Relaxed structures from a DFT study of the aqueous equilibrium [SnF5(H2O)]⁻ + F⁻ ⇌ [SnF6]²⁻ + H2O

They can include metastable forms and fragments. Learned potentials proposed many of the starting structures.

A dissolved species (6 F and 1 Sn atoms, charge -2, singlet), relaxed in B3LYP-D4 in a continuum of water:
7
pbc="F F F"
Sn 0 0 0
F 1.106 0.737 -1.503
F -0.476 -1.586 -1.133
F 0.476 1.587 1.133
F -1.107 -0.737 1.502
F -1.604 0.981 -0.701
F 1.604 -0.982 0.701

A dissolved species with 12 outer waters (6 F, 24 H, 12 O and 1 Sn atoms, charge -2, singlet), relaxed in B3LYP-D4 in a continuum of water:
43
pbc="F F F"
Sn -0.022 0.337 -0.718
F 0.492 1.746 -2.036
F 0.015 -1.065 -2.14
F -0.091 1.713 0.746
F -0.464 -1.089 0.63
F -1.953 0.676 -1.089
F 1.929 0.013 -0.335
O -2.338 -2.579 -2.19
H -1.487 -2.096 -2.222
H -2.57 -2.596 -1.232
O 1.292 1.889 3.173
H 0.702 1.326 3.721
H 0.833 1.933 2.312
O -3.902 0.096 0.776
H -3.341 0.337 0.011
H -3.387 0.457 1.535
O -0.438 0.016 4.364
H 0.013 -0.757 3.931
H -0.575 -0.23 5.291
O 2.428 1.197 -3.919
H 1.704 1.433 -3.304
H 2.911 0.483 -3.443
O -2.847 -2.474 0.561
H -3.377 -1.65 0.674
H -1.937 -2.145 0.696
O -4.191 -0.851 -3.28
H -3.533 -1.488 -2.907
H -4.714 -1.375 -3.904
O 0.872 -1.862 2.904
H 0.363 -1.706 2.083
H 1.701 -1.351 2.743
O 4.104 3.362 -4.165
H 3.503 2.585 -4.044
H 4.346 3.626 -3.265
O -2.194 1.296 2.618
H -1.524 1.537 1.951
H -1.682 0.786 3.284
O 3.61 -0.783 -2.346
H 3.068 -0.549 -1.563
H 4.521 -0.578 -2.089
O 2.966 -0.14 2.247
H 2.482 0.626 2.636
H 2.713 -0.108 1.303
